Relaxed point defects in Bi2MoO6 (Cmce)

Each is one defect in a periodic cell, named by the atoms that it adds and removes. Nearby atoms may have rearranged, and its site needn't be the most stable one. Unless it was free, the lattice is the bulk crystal's, which may come from another functional.

One interstitial He atom (Bi4HeMo2O12), relaxed in r2SCAN with the lattice free:
19
Lattice="5.522 0 0 5.522 0.019 5.598 -8.2831 -8.2464 -0.0292" pbc="T T T"
Bi 0 -5.402 0.155
O -2.761 -6.485 0.566
O -1.357 -4.175 1.445
O 1.357 -4.175 1.445
O 1.381 -0.387 1.463
O 4.141 -0.387 1.463
O 0 -6.473 2.364
Mo 2.761 -0.076 2.517
Bi -2.761 -5.501 2.571
Bi 0 -2.963 2.916
O 2.761 -1.716 3.419
O -1.428 -7.736 4.15
O 1.428 -7.736 4.15
O 1.352 -4.153 4.232
O 4.17 -4.153 4.232
Mo -2.761 -8.122 5.243
O 5.522 -1.688 5.191
Bi 2.761 -2.935 5.376
He 8.283 -0.505 5.411

Zr in place of one Bi atom (Bi15Mo8O48Zr, charge +1), loosely relaxed in r2SCAN:
72
Lattice="2.6872 -8.315 5.3868 2.6872 -8.315 -5.3868 8.0615 8.315 0" pbc="T T T"
Mo 2.831 -8.336 -5.291
O 8.994 -0.387 -4.303
O 6.799 -4.147 -3.984
O 3.652 -8.822 -3.809
O 4.61 -6.57 -2.906
Zr 2.96 -5.218 -2.94
Bi 8.295 -5.466 -2.812
Mo 5.454 -8.261 -2.729
Mo 8.242 -0.023 -2.734
Bi 10.93 -2.93 -2.638
Bi 5.658 -2.839 -2.564
O 5.337 -10.066 -2.339
O 7.87 -1.792 -2.256
O 6.811 -7.797 -1.695
O 4.211 0.312 -1.691
O 9.644 0.351 -1.736
O 1.532 -4.344 -1.464
O 4.109 -4.189 -1.469
O 9.511 -4.186 -1.381
O 6.846 4.168 -1.383
O 4.146 -12.489 -1.348
O 6.824 -4.162 -1.278
O 9.543 -7.917 -1.021
O 6.915 0.249 -0.989
O 4.252 -8.176 -0.907
O 7.756 -10.012 -0.538
O 7.835 6.564 -0.468
O 10.466 -1.798 -0.378
O 5.082 -1.749 -0.322
Bi 5.61 -11.1 -0.224
Bi 2.922 -2.899 -0.141
Bi 8.301 -2.882 -0.075
Bi 5.63 5.483 -0.111
Mo 8.188 -8.308 0.042
Bi 2.932 2.924 0.035
Mo 2.832 -8.37 0.095
Bi 5.6 -5.488 0.078
Bi 10.995 -5.47 0.086
Mo 5.52 0.028 0.065
Bi 8.294 2.811 0.059
O 2.393 -6.566 0.349
O 5.128 1.846 0.285
O 7.712 -6.56 0.462
O 5.095 -14.885 0.738
O 6.295 -8.689 1.112
O 8.994 -0.303 1.143
O 3.574 -0.067 1.09
O 4.173 -12.493 1.345
O 6.814 -12.397 1.265
O 1.431 -4.167 1.307
O 4.142 -4.169 1.267
O 9.536 -4.208 1.312
O 6.832 4.173 1.318
O 6.825 -4.194 1.396
O 9.009 -8.741 1.544
O 6.286 -0.261 1.634
O 3.588 -8.663 1.672
O 5.056 -6.551 2.317
O 10.377 -6.609 2.318
O 7.753 1.818 2.304
Bi 2.911 -5.47 2.541
Bi 8.265 -5.478 2.615
Mo 5.511 -8.331 2.658
Bi 5.592 -2.851 2.725
Mo 8.209 0.043 2.689
Bi 10.982 -2.919 2.763
O 7.845 -1.719 3.142
O 5.127 -10.081 3.155
O 9.549 0.436 3.785
O 4.155 -4.152 3.958
O 6.812 -4.114 4.087
O 4.174 -7.919 4.426

One Bi vacancy (Bi15Mo8O48, net moment 1 μB), relaxed in r2SCAN:
71
Lattice="2.6872 8.315 5.3868 0 -16.63 0 16.1231 16.63 10.7737" pbc="T T T"
O 1.047 -8.626 0.948
O 1.355 -4.238 1.383
O 1.012 0.211 1.541
O 1.21 -12.745 1.684
O 3.098 1.689 2.31
O 2.299 -1.828 2.548
Bi 2.936 -10.863 2.948
Bi 2.736 -5.406 2.916
Mo 2.719 -0.03 2.869
O 4.284 -0.338 3.652
O 3.948 4.224 4.083
O 4.413 -8.019 4.234
O 4.037 -4.175 4.255
O 5.024 1.761 5.098
O 3.017 6.577 5.058
O 5.733 -1.803 5.21
Bi 8.184 2.925 5.471
Bi 5.484 -5.601 5.617
Bi 8.021 -2.946 5.553
Mo 5.306 -0.031 5.56
Bi 5.353 5.397 5.622
Mo 7.967 8.302 5.57
O 9.115 -0.432 6.333
O 6.402 7.919 6.298
O 6.622 -4.156 6.773
O 9.322 -4.237 6.801
O 6.741 4.174 6.875
O 9.404 4.198 6.853
O 6.349 0.24 6.961
O 8.961 8.587 6.982
O 8.398 1.749 7.755
O 10.381 6.562 7.776
O 10.868 10.106 7.771
O 7.628 -1.833 7.941
Mo 8.144 0.022 8.225
Bi 10.788 2.915 8.187
Mo 10.769 8.342 8.237
Bi 10.872 -2.914 8.315
Bi 7.981 11.198 8.297
Bi 8.065 5.429 8.383
O 9.687 -0.333 9.005
O 12.341 8.043 9.022
O 12.094 4.178 9.427
O 9.428 4.117 9.485
O 9.358 12.452 9.537
O 12.414 0.339 9.633
O 9.736 8.545 9.649
O 12.084 12.547 9.61
O 13.85 6.469 10.405
O 10.338 1.766 10.492
O 11.178 14.87 10.589
O 13.079 10.053 10.673
Mo 13.333 8.314 10.91
Mo 16.07 16.698 10.934
Bi 15.898 5.515 10.951
Bi 16.173 11.062 11.022
Bi 13.276 13.855 10.998
Bi 13.488 2.838 11.092
O 14.492 16.432 11.689
O 14.734 12.405 11.974
O 14.676 4.249 12.126
O 14.413 8.401 12.303
O 16.27 10.107 13.034
O 15.762 6.526 13.366
Mo 16.123 8.311 13.625
Bi 16.19 13.826 13.692
O 17.408 20.429 13.765
O 17.728 8.162 14.365
O 17.507 12.506 14.822
O 17.815 16.94 15.028
O 18.564 10.136 15.868
